Relaxed structures from a DFT study of an As vacancy near the interface of Al2O3 on cation-terminated In0.5Ga0.5As(001)

They can include metastable forms and reference structures, such as a clean host or a free molecule. Learned potentials proposed many of the starting structures, and made any amorphous part.

A periodic cell (Al58As47Ga28H2In28O98, charge -2, net moment 1 μB), relaxed in r2SCAN:
261
Lattice="11.849 0 0 0 11.7451 0 0.4268 0.5867 31.418" pbc="T T T"
In 0.484 0.14 0.136
Ga 9.078 3.171 0.115
In 6.518 5.697 0.061
O 7.912 10.67 0.138
Ga 2.664 3.346 0.306
In 11.412 6.658 0.302
In 6.145 0.108 0.488
Ga 2.931 9.207 0.899
Ga 8.981 9.341 0.889
As 4.385 4.782 1.534
As 7.653 1.861 1.69
As 10.247 4.754 1.674
As 1.544 7.516 1.849
As 7.504 7.585 1.773
As 1.651 1.729 1.902
As 10.545 10.839 1.944
As 4.431 10.68 2.044
In 5.934 3.328 3.129
In 11.833 3.252 3.236
Ga 3.1 6.121 3.214
Ga 8.873 6.172 3.232
Ga 9.025 0.435 3.316
In 6.013 9.067 3.406
In 0.095 9.167 3.366
Ga 3.013 0.395 3.454
As 1.709 4.667 4.658
As 7.523 4.758 4.661
As 10.3 7.628 4.699
As 4.488 1.835 4.759
As 4.326 7.629 4.758
As 7.623 10.672 4.769
As 10.197 1.938 4.86
As 1.673 10.606 4.852
In 0.135 6.183 6.129
In 11.845 0.376 6.226
Ga 3.107 3.291 6.213
In 5.915 6.116 6.225
Ga 8.957 9.114 6.191
Ga 3.027 9.105 6.266
In 6.075 0.424 6.386
Ga 8.716 3.367 6.351
As 1.728 1.754 7.635
As 10.398 4.727 7.597
As 7.61 7.594 7.627
As 1.702 7.591 7.673
As 4.438 10.547 7.664
As 10.24 10.624 7.686
As 4.604 4.465 7.76
In 7.078 2.46 8.334
Ga 3.139 6.019 9.041
Ga 3.14 0.319 9.14
In 11.935 3.195 9.08
Ga 9.007 6.102 9.089
In 6.023 9.051 9.117
In 11.898 9.096 9.09
Ga 8.775 0.299 9.212
As 4.661 1.877 10.313
As 7.618 4.445 10.325
As 1.712 4.652 10.546
As 4.444 7.507 10.545
As 1.71 10.533 10.527
As 10.382 1.675 10.578
As 10.365 7.559 10.575
As 7.602 10.441 10.673
In 5.991 0.329 11.941
Ga 3.157 3.129 11.859
Ga 9.021 3.213 11.947
In 6.091 5.952 11.9
Ga 3.037 8.995 11.936
In 11.984 6.1 12.05
Ga 8.977 8.948 12.056
In 11.978 11.947 12.058
As 4.419 10.474 13.328
As 1.734 1.781 13.424
As 7.655 1.769 13.439
As 4.44 4.593 13.437
As 10.389 4.603 13.52
As 7.647 7.434 13.514
As 1.697 7.609 13.535
As 10.33 10.44 13.487
Ga 3.097 11.969 14.721
In 6.02 9.06 14.809
Ga 8.996 12.002 14.848
Ga 3.098 6.077 14.881
In 6.007 3.148 14.954
In 11.979 3.161 15.033
Ga 9.036 6.001 15.039
In 11.833 8.959 15.041
As 1.626 10.676 16.201
As 4.515 1.449 16.313
As 7.47 10.706 16.259
As 1.797 4.673 16.446
As 4.518 7.535 16.354
As 10.383 1.554 16.46
As 7.656 4.495 16.521
As 10.391 7.403 16.66
Ga 2.92 9.029 17.391
Ga 8.775 9.086 17.474
Ga 3.09 2.891 17.605
In 6.437 6.42 17.766
In 0.436 0.48 17.987
Ga 8.895 2.793 17.971
In 6.098 0.372 18.233
In 0.507 6.16 18.242
O 1.551 7.975 18.15
O 7.403 8.136 18.387
O 1.64 2.113 18.583
O 7.861 1.474 18.912
O 4.345 3.327 18.94
H 9.673 3.646 19.012
O 2.836 10.003 19.082
O 8.768 10.153 19.105
O 3.392 6.023 19.508
O 4.357 0.695 19.603
Al 1.374 8.967 19.575
O 0.747 4.628 19.749
Al 7.241 9.287 19.735
O 5.743 10.231 19.666
Al 4.601 4.838 19.772
O 6.092 5.829 19.784
O 11.529 9.343 19.83
O 11.681 11.767 19.935
Al 1.18 2.96 20.057
Al 10.213 10.641 20.104
Al 4.062 10.78 20.13
O 11.821 6.975 20.478
Al 4.401 2.246 20.56
Al 8.038 1.48 20.726
O 11.503 2.506 20.83
O 6.302 2.215 20.89
Al 3.127 6.819 20.987
O 2.291 8.325 20.951
O 9.603 0.498 21.1
O 2.623 2.938 21.086
Al 0.49 5.522 21.23
O 7.228 8.214 21.188
Al 6.226 6.72 21.344
Al 11.038 8.35 21.334
O 4.781 4.035 21.369
O 9.623 9.551 21.405
O 8.598 3.103 21.492
Al 11.463 0.834 21.598
O 3.218 10.632 21.797
Al 10.327 3.289 21.942
Al 6.737 3.701 21.895
O 7.376 11.94 21.915
O 2.154 5.667 21.985
O 4.58 6.944 21.98
O 4.334 1.217 22.174
O 10.991 4.918 22.221
O 1.274 0.934 22.387
Al 3.102 4.087 22.431
O 6.961 5.451 22.351
O 9.923 7.402 22.473
Al 8.523 8.566 22.487
O 0.364 9.062 22.527
Al 2.181 9.262 22.463
Al 6.016 1.103 22.601
Al 9.014 11.506 22.792
Al 2.903 12.123 22.817
O 10.897 11.455 23.01
O 11.036 2.359 23.276
O 6.554 2.711 23.348
Al 10.313 6.033 23.479
O 1.635 3.757 23.61
O 2.904 8.116 23.634
O 4.186 4.769 23.694
O 8.578 9.978 23.659
Al 1.055 2.073 23.789
Al 3.826 6.574 23.794
O 7.626 7.702 23.83
Al 11.831 10.24 23.815
O 8.876 1.173 23.943
Al 7.31 5.999 24.035
O 1.814 10.346 24.07
O 8.981 5.189 24.241
O 6.205 0.475 24.373
O 2.823 1.301 24.36
O 11.773 6.369 24.447
Al 7.369 1.789 24.584
Al 1.205 5.113 24.732
O 5.289 6.831 24.737
Al 10.333 1.706 24.916
Al 2.418 8.992 25.098
Al 8.191 8.961 25.092
O 12.113 1.459 25.239
O 6.818 4.815 25.249
O 2.647 5.956 25.249
O 11.04 9.579 25.238
Al 5.055 4.691 25.251
O 6.368 9.567 25.384
O 9.487 7.59 25.564
Al 8.554 4.166 25.729
Al 11.415 7.785 25.712
O 10.259 3.385 25.811
Al 3.715 1.49 25.889
Al 5.41 8.182 25.893
Al 6.105 11.251 25.861
O 7.858 2.539 26.041
O 4.64 3.061 25.971
O 1.257 8.333 26.217
O 3.741 8.773 26.223
O 9.765 0.525 26.285
O 1.054 4.317 26.318
O 4.596 11.83 26.537
O 8.6 9.732 26.686
Al 10.299 10.533 26.701
Al 0.764 1.065 26.848
O 4.537 5.394 26.911
Al 2.631 5.129 27.03
O 2.416 1.516 27.129
Al 11.442 3.683 27.117
O 11.149 6.589 27.067
Al 9.383 6.686 27.074
O 6.573 7.503 27.088
O 12.12 11.192 27.075
O 6.972 12.076 27.215
O 8.714 5.086 27.264
Al 8.474 1.324 27.387
Al 2.613 8.119 27.613
Al 4.865 3.692 27.749
O 11.564 2.077 27.88
O 1.923 6.477 27.988
Al 7.626 8.884 28.036
Al 5.599 6.373 28.148
O 3.116 3.836 28.22
O 10.824 9.481 28.213
O 4.168 7.589 28.43
O 6.037 9.748 28.422
Al 5.435 12.121 28.37
O 4.926 2.113 28.468
O 8.702 2.715 28.525
O 6.25 4.662 28.496
Al 12.114 6.234 28.475
O 8.862 7.512 28.475
Al 12.23 10.42 28.629
Al 7.991 4.275 28.745
O 11.767 4.517 28.704
O 1.977 9.542 28.705
Al 3.094 1.976 28.777
O 9.275 12.112 28.843
O 3.722 11.922 29.148
Al 10.656 1.377 29.275
Al 5.199 8.606 29.444
Al 9.983 8.521 29.477
O 8.432 9.566 29.506
O 11.433 7.227 29.692
O 6.203 7.166 29.752
Al 3.031 10.503 29.792
Al 8.103 11.224 29.81
O 11.8 11.758 29.753
O 6.528 12.052 29.847
O 1.713 2.142 29.917
Al 0.649 3.558 30.052
O 8.328 4.806 30.445
O 10.898 2.692 30.569
O 4.191 9.415 30.604
H 4.087 3.222 30.741
O 1.506 4.678 31.075
O 10.444 8.869 31.189
O 2.156 10.814 31.277

A periodic cell (Al58As47Ga28H2In28O98, charge -1), relaxed in r2SCAN:
261
Lattice="11.849 0 0 0 11.7451 0 0.4268 0.5867 31.418" pbc="T T T"
In 0.501 0.12 0.116
Ga 9.094 3.143 0.103
In 6.537 5.682 0.073
O 7.891 10.584 0.163
Ga 2.708 3.323 0.266
In 11.418 6.634 0.299
In 6.167 0.084 0.486
Ga 2.946 9.18 0.889
Ga 8.977 9.269 0.917
As 4.44 4.734 1.57
As 7.682 1.832 1.691
As 10.256 4.726 1.672
As 1.575 7.474 1.834
As 1.756 1.678 1.855
As 7.544 7.492 1.892
As 10.552 10.793 1.926
As 4.473 10.636 2.027
In 0.115 3.273 3.09
In 5.992 3.285 3.178
Ga 3.162 6.116 3.207
Ga 9.04 0.392 3.297
In 0.117 9.126 3.332
Ga 3.095 0.358 3.436
Ga 8.906 6.028 3.354
In 6.063 9.098 3.447
As 1.714 4.691 4.628
As 10.44 1.848 4.688
As 10.295 7.63 4.697
As 4.517 1.808 4.793
As 4.411 7.588 4.771
As 1.785 10.515 4.778
As 7.592 10.78 4.849
As 7.646 4.493 4.873
In 0.146 0.273 6.12
Ga 3.046 3.252 6.145
In 0.142 6.207 6.107
In 6.053 6.103 6.207
Ga 8.959 9.165 6.153
Ga 3.105 9.081 6.265
Ga 9.185 3.047 6.416
In 6.104 0.617 6.608
As 1.697 1.769 7.629
As 4.42 4.646 7.644
As 10.448 4.757 7.645
As 7.604 7.67 7.628
As 10.29 10.67 7.588
As 1.672 7.646 7.665
As 4.457 10.569 7.675
Ga 9.144 1.096 8.296
In 6.016 2.812 8.772
Ga 8.954 6.14 9.045
Ga 3.035 0.256 9.097
In 0.146 3.259 9.15
Ga 3.073 6.152 9.098
In 11.832 9.123 9.095
In 6.072 9.16 9.192
As 7.535 4.526 10.328
As 7.772 10.708 10.402
As 10.297 1.748 10.468
As 4.439 7.595 10.548
As 1.632 10.54 10.539
As 4.41 1.707 10.56
As 1.712 4.747 10.591
As 10.284 7.592 10.56
Ga 8.951 3.238 11.908
In 6.039 6.039 11.94
Ga 8.86 9.104 11.93
In 6.095 11.964 11.938
In 11.856 0.237 11.999
Ga 3.051 3.22 11.977
Ga 3 9.033 11.955
In 11.91 6.167 12.063
As 4.388 10.51 13.327
As 1.612 1.804 13.418
As 7.616 1.804 13.429
As 4.418 4.641 13.472
As 10.32 4.636 13.489
As 7.62 7.539 13.471
As 1.654 7.648 13.538
As 10.263 10.47 13.459
Ga 3.044 12.015 14.699
Ga 8.967 0.298 14.843
In 5.972 9.092 14.823
Ga 3.048 6.118 14.903
In 5.978 3.171 14.973
In 11.904 3.211 15.046
Ga 8.989 6.068 15.005
In 11.784 9.009 15.028
As 1.595 10.703 16.187
As 4.475 1.466 16.299
As 7.44 10.74 16.254
As 1.752 4.699 16.45
As 4.487 7.557 16.362
As 10.348 1.58 16.465
As 7.637 4.537 16.502
As 10.361 7.436 16.64
Ga 2.89 9.056 17.383
Ga 8.746 9.114 17.466
Ga 3.065 2.912 17.603
In 6.413 6.441 17.77
In 0.413 0.498 17.985
Ga 8.865 2.818 17.975
O 1.525 7.998 18.141
In 6.079 0.382 18.236
In 0.482 6.186 18.265
O 7.379 8.159 18.377
O 1.621 2.126 18.574
O 7.843 1.489 18.907
O 4.333 3.333 18.929
H 9.635 3.685 19.01
O 2.822 10.02 19.074
O 8.755 10.165 19.099
O 3.384 6.027 19.5
O 4.347 0.702 19.59
Al 1.367 8.984 19.575
O 0.738 4.63 19.746
Al 7.231 9.296 19.741
O 5.734 10.243 19.664
Al 4.592 4.841 19.769
O 6.083 5.833 19.778
O 11.521 9.346 19.832
O 11.669 11.772 19.926
Al 1.169 2.963 20.057
Al 10.203 10.643 20.103
Al 4.052 10.787 20.128
O 11.805 6.969 20.461
Al 4.394 2.249 20.559
Al 8.029 1.479 20.727
O 11.492 2.506 20.826
O 6.295 2.213 20.889
O 2.284 8.324 20.942
Al 3.12 6.818 20.984
O 9.595 0.495 21.098
O 2.617 2.936 21.08
Al 0.481 5.521 21.229
O 7.219 8.213 21.185
Al 6.221 6.717 21.344
Al 11.029 8.348 21.329
O 4.774 4.033 21.362
O 9.61 9.545 21.396
O 8.592 3.099 21.493
Al 11.454 0.836 21.6
O 3.211 10.627 21.79
Al 10.32 3.288 21.945
Al 6.733 3.696 21.897
O 7.37 11.936 21.915
O 2.146 5.665 21.98
O 4.574 6.938 21.977
O 4.328 1.209 22.166
O 10.986 4.916 22.223
O 6.956 5.446 22.349
O 1.27 0.929 22.382
Al 3.095 4.085 22.427
O 9.921 7.399 22.47
Al 8.518 8.559 22.485
O 0.36 9.053 22.521
Al 2.178 9.254 22.462
Al 6.01 1.098 22.603
Al 9.008 11.501 22.794
Al 2.897 12.116 22.812
O 10.892 11.445 23.006
O 11.031 2.346 23.272
O 6.55 2.704 23.35
Al 10.311 6.032 23.482
O 1.633 3.75 23.607
O 2.903 8.106 23.631
O 4.185 4.76 23.69
O 8.578 9.97 23.659
Al 1.054 2.066 23.786
Al 3.829 6.567 23.794
O 7.629 7.693 23.829
Al 11.828 10.231 23.81
O 8.87 1.163 23.951
Al 7.308 5.99 24.035
O 1.812 10.336 24.066
O 8.981 5.179 24.239
O 6.199 0.468 24.374
O 2.823 1.289 24.357
O 11.777 6.362 24.444
Al 7.363 1.784 24.591
Al 1.207 5.106 24.731
O 5.297 6.819 24.734
Al 10.332 1.694 24.917
Al 8.199 8.949 25.09
Al 2.422 8.984 25.097
O 12.114 1.449 25.236
Al 5.058 4.673 25.245
O 6.821 4.8 25.247
O 2.652 5.944 25.249
O 11.044 9.567 25.237
O 6.376 9.553 25.39
O 9.495 7.575 25.559
Al 8.556 4.153 25.725
Al 11.423 7.774 25.709
O 10.262 3.371 25.811
Al 3.721 1.471 25.882
Al 5.418 8.166 25.893
Al 6.109 11.238 25.86
O 4.646 3.043 25.966
O 7.858 2.527 26.052
O 1.264 8.322 26.218
O 3.748 8.758 26.221
O 9.772 0.513 26.294
O 1.057 4.306 26.317
O 4.602 11.814 26.54
O 8.611 9.714 26.687
Al 10.307 10.517 26.701
Al 0.769 1.052 26.842
O 4.548 5.376 26.91
Al 2.64 5.112 27.024
O 2.422 1.494 27.125
Al 11.447 3.671 27.115
O 11.158 6.574 27.064
Al 9.392 6.667 27.067
O 6.581 7.487 27.093
O 12.125 11.178 27.071
O 6.979 12.059 27.217
O 8.724 5.066 27.263
Al 8.48 1.305 27.392
Al 2.626 8.103 27.608
Al 4.876 3.674 27.743
O 11.579 2.066 27.883
O 1.938 6.461 27.987
Al 7.639 8.864 28.032
Al 5.609 6.351 28.148
O 3.123 3.815 28.212
O 10.835 9.465 28.219
O 4.183 7.571 28.43
O 6.055 9.732 28.433
Al 5.449 12.105 28.371
O 4.939 2.096 28.468
O 8.738 2.698 28.536
O 6.264 4.641 28.495
Al 12.128 6.22 28.466
O 8.874 7.486 28.472
Al 0.393 10.406 28.623
Al 8.006 4.255 28.743
O 11.782 4.504 28.707
O 1.988 9.527 28.703
Al 3.106 1.955 28.764
O 9.276 12.089 28.86
O 3.736 11.905 29.153
Al 10.653 1.371 29.267
Al 5.214 8.585 29.444
Al 9.994 8.494 29.472
O 8.446 9.533 29.507
O 11.454 7.211 29.691
O 11.81 11.75 29.747
O 6.21 7.14 29.768
Al 3.045 10.483 29.786
Al 8.112 11.186 29.822
O 1.743 2.131 29.925
O 6.549 12.039 29.852
Al 0.67 3.544 30.047
O 8.339 4.785 30.452
O 10.918 2.676 30.574
O 4.205 9.395 30.603
H 4.158 3.292 30.679
O 1.526 4.651 31.094
O 10.427 8.812 31.202
O 2.17 10.789 31.277

A periodic cell (Al58As47Ga28H2In28O98, charge -1), relaxed in r2SCAN:
261
Lattice="11.849 0 0 0 11.7451 0 0.4268 0.5867 31.418" pbc="T T T"
In 0.482 0.142 0.118
Ga 9.08 3.161 0.112
In 6.52 5.687 0.053
O 7.912 10.667 0.131
Ga 2.65 3.328 0.308
In 11.418 6.652 0.294
In 6.154 0.116 0.474
Ga 2.934 9.208 0.89
Ga 8.982 9.339 0.88
As 4.387 4.762 1.53
As 7.658 1.855 1.7
As 10.249 4.747 1.667
As 1.546 7.514 1.84
As 7.505 7.583 1.773
As 1.643 1.714 1.915
As 10.536 10.846 1.944
As 4.437 10.689 2.024
In 5.924 3.307 3.129
In 11.81 3.235 3.232
Ga 3.104 6.114 3.185
Ga 8.873 6.155 3.211
Ga 9.016 0.425 3.335
In 0.092 9.168 3.342
Ga 3.037 0.392 3.449
In 6.027 9.099 3.391
As 1.706 4.655 4.63
As 7.535 4.735 4.653
As 10.305 7.612 4.676
As 4.318 7.653 4.713
As 4.54 1.781 4.786
As 1.678 10.597 4.831
As 7.603 10.695 4.817
As 10.16 1.95 4.896
Ga 3.101 3.25 6.137
In 0.136 6.167 6.102
In 5.941 6.172 6.133
Ga 8.931 9.072 6.144
In 11.885 0.413 6.173
Ga 3.026 9.101 6.246
Ga 8.689 3.395 6.433
In 6.148 0.477 6.556
As 1.752 1.752 7.625
As 4.541 4.562 7.642
As 10.404 4.749 7.611
As 1.737 7.543 7.646
As 7.616 7.581 7.624
As 4.426 10.537 7.641
As 10.369 10.514 7.598
In 6.632 2.857 8.266
In 11.969 3.213 9.037
Ga 3.144 0.293 9.126
Ga 3.136 6.034 9.083
Ga 9.016 6.115 9.104
In 0.13 9.019 9.101
In 5.994 9.027 9.07
Ga 9.213 11.65 9.39
As 4.636 1.876 10.316
As 7.601 4.491 10.35
As 10.379 1.704 10.546
As 1.709 10.539 10.532
As 1.707 4.651 10.557
As 4.451 7.517 10.567
As 10.369 7.568 10.587
As 7.569 10.426 10.658
In 6.003 0.371 11.949
Ga 3.157 3.147 11.877
In 6.091 5.978 11.942
Ga 8.969 3.212 11.959
Ga 3.037 9.009 11.95
In 11.98 6.104 12.067
Ga 8.989 8.954 12.078
In 11.977 11.948 12.067
As 4.433 10.493 13.316
As 1.724 1.796 13.42
As 7.65 1.775 13.465
As 4.436 4.604 13.453
As 10.378 4.596 13.51
As 7.645 7.461 13.531
As 1.696 7.619 13.539
As 10.331 10.453 13.497
Ga 3.097 11.981 14.717
In 6.016 9.086 14.83
Ga 3.091 6.089 14.898
Ga 9.002 12.009 14.872
In 5.995 3.163 14.981
In 11.973 3.174 15.049
Ga 9.04 6.011 15.044
In 11.837 8.965 15.056
As 1.631 10.687 16.197
As 4.509 1.452 16.317
As 7.469 10.723 16.272
As 4.518 7.546 16.357
As 10.387 1.561 16.47
As 7.658 4.51 16.523
As 1.791 4.686 16.455
As 10.393 7.409 16.663
Ga 2.922 9.04 17.396
Ga 8.775 9.094 17.48
Ga 3.086 2.898 17.613
In 6.435 6.429 17.777
In 0.442 0.479 17.999
Ga 8.895 2.799 17.982
O 1.545 7.991 18.143
In 6.095 0.378 18.254
In 0.517 6.171 18.269
O 7.4 8.147 18.384
O 1.636 2.12 18.58
O 7.86 1.481 18.913
O 4.346 3.333 18.936
H 9.674 3.664 19.01
O 2.837 10.012 19.079
O 8.768 10.161 19.102
O 3.384 6.027 19.504
O 4.353 0.701 19.598
Al 1.373 8.977 19.576
Al 7.244 9.294 19.741
O 5.747 10.246 19.661
O 0.745 4.628 19.752
Al 4.594 4.842 19.775
O 6.086 5.835 19.782
O 11.527 9.345 19.826
O 11.681 11.771 19.938
Al 1.177 2.959 20.062
Al 10.212 10.645 20.109
Al 4.061 10.787 20.135
O 11.819 6.971 20.466
Al 4.4 2.25 20.567
Al 8.036 1.482 20.733
O 11.496 2.507 20.825
O 6.3 2.217 20.888
O 2.289 8.327 20.946
Al 3.123 6.82 20.989
O 9.601 0.497 21.1
O 2.623 2.938 21.085
Al 0.486 5.522 21.235
O 7.224 8.217 21.186
Al 6.223 6.722 21.348
Al 11.035 8.349 21.33
O 4.777 4.035 21.368
O 9.618 9.547 21.398
O 8.596 3.104 21.492
Al 11.459 0.842 21.609
O 3.217 10.63 21.794
Al 10.324 3.291 21.943
Al 6.736 3.7 21.899
O 7.372 11.939 21.915
O 2.15 5.667 21.984
O 4.577 6.942 21.978
O 4.332 1.211 22.172
O 10.988 4.919 22.224
O 1.275 0.934 22.386
Al 3.098 4.088 22.434
O 6.957 5.451 22.351
O 9.923 7.401 22.468
Al 8.522 8.564 22.488
O 0.362 9.061 22.521
Al 2.18 9.26 22.463
Al 6.013 1.099 22.608
Al 9.01 11.507 22.797
Al 2.9 12.117 22.82
O 10.893 11.451 23.01
O 11.036 2.348 23.267
O 6.55 2.709 23.35
Al 10.309 6.035 23.483
O 1.633 3.757 23.61
O 2.902 8.113 23.632
O 4.185 4.766 23.695
O 8.579 9.976 23.658
Al 1.058 2.071 23.791
Al 3.826 6.572 23.802
O 7.628 7.702 23.827
Al 11.829 10.237 23.813
O 8.87 1.176 23.944
Al 7.301 6 24.038
O 1.814 10.346 24.064
O 8.976 5.188 24.239
O 6.201 0.473 24.375
O 2.823 1.298 24.36
O 11.773 6.369 24.445
Al 7.364 1.79 24.591
Al 1.204 5.114 24.734
O 5.296 6.831 24.733
Al 10.333 1.702 24.913
Al 2.419 8.992 25.096
Al 8.193 8.958 25.092
O 12.113 1.458 25.238
O 6.817 4.808 25.249
O 2.648 5.955 25.249
O 11.04 9.576 25.237
Al 5.055 4.676 25.25
O 6.37 9.564 25.385
O 9.488 7.586 25.561
Al 8.554 4.163 25.724
Al 11.416 7.784 25.71
O 10.259 3.381 25.803
Al 3.713 1.483 25.89
Al 5.411 8.179 25.893
Al 6.102 11.246 25.861
O 7.856 2.538 26.05
O 4.64 3.051 25.972
O 1.259 8.331 26.215
O 3.742 8.772 26.22
O 9.765 0.521 26.28
O 1.054 4.316 26.319
O 4.594 11.824 26.54
O 8.602 9.726 26.688
Al 10.299 10.529 26.702
Al 0.761 1.064 26.848
O 4.54 5.386 26.91
Al 2.633 5.125 27.032
O 2.414 1.512 27.131
Al 11.439 3.682 27.112
O 11.15 6.586 27.064
Al 9.385 6.68 27.07
O 6.576 7.498 27.088
O 12.115 11.192 27.077
O 6.97 12.073 27.213
O 8.721 5.076 27.263
Al 8.475 1.314 27.382
Al 2.613 8.117 27.609
Al 4.867 3.686 27.749
O 11.564 2.078 27.88
O 1.924 6.474 27.989
Al 7.629 8.874 28.036
Al 5.602 6.364 28.144
O 3.117 3.832 28.224
O 10.824 9.476 28.216
O 4.17 7.584 28.425
O 6.043 9.743 28.426
Al 5.432 12.118 28.367
O 4.927 2.109 28.473
O 8.737 2.703 28.532
O 6.26 4.651 28.492
Al 12.114 6.231 28.47
O 8.865 7.502 28.474
Al 12.225 10.423 28.632
Al 8.002 4.261 28.74
O 11.765 4.515 28.702
O 1.972 9.54 28.704
Al 3.094 1.973 28.777
O 9.268 12.093 28.831
O 3.72 11.919 29.15
Al 10.629 1.389 29.264
Al 5.198 8.599 29.44
Al 9.985 8.513 29.476
O 8.431 9.549 29.514
O 11.431 7.218 29.692
O 6.198 7.155 29.754
Al 3.029 10.499 29.786
Al 8.098 11.21 29.801
O 11.785 11.766 29.752
O 6.529 12.05 29.843
O 1.716 2.141 29.923
Al 0.645 3.556 30.046
O 8.327 4.791 30.447
O 10.895 2.691 30.573
O 4.189 9.41 30.601
H 4.085 3.202 30.758
O 1.497 4.671 31.083
O 10.45 8.863 31.192
O 2.153 10.812 31.275
